Relaxed crystal structures

Zr2Mn3Sn (R-3m), relaxed in PBE:
{"group": "R-3m", "cell": {"a": 5.123, "c": 13.319}, "sites": [["Zr", "6c", 0, 0, 0.3827], ["Mn", "9d", 0.5, 0, 0.5], ["Sn", "3a", 0, 0, 0]]}

Zr2CrPd3 (P-3m1), relaxed in PBE:
{"group": "P-3m1", "cell": {"a": 4.676, "c": 5.569}, "sites": [["Cr", "1a", 0, 0, 0], ["Zr", "2d", "1/3", "2/3", 0.2578], ["Pd", "1b", 0, 0, 0.5], ["Pd", "2d", "1/3", "2/3", 0.7572]]}

Zr2CrAg3 (Cm), relaxed in PBE:
{"group": "Cm", "cell": {"a": 4.945, "b": 3.137, "c": 14.857, "beta": 90.59}, "sites": [["Zr", "2a", 0, 0, 0], ["Zr", "2a", 0.4798, 0, 0.8112], ["Cr", "2a", 0.708, 0, 0.4842], ["Ag", "2a", 0.0655, 0, 0.3315], ["Ag", "2a", 0.0689, 0, 0.6393], ["Ag", "2a", 0.4143, 0, 0.1703]]}

Zr2CrCd3 (Pc), relaxed in PBE:
{"group": "Pc", "cell": {"a": 14.936, "b": 3.127, "c": 5.531, "beta": 90.02}, "sites": [["Zr", "2a", 0, 0.238, 0], ["Zr", "2a", 0.1692, 0.2621, 0.6773], ["Cr", "2a", 0.4995, 0.3304, 0.3181], ["Cd", "2a", 0.3449, 0.2112, 0], ["Cd", "2a", 0.6537, 0.2073, 0.9984], ["Cd", "2a", 0.8255, 0.2593, 0.6708]]}
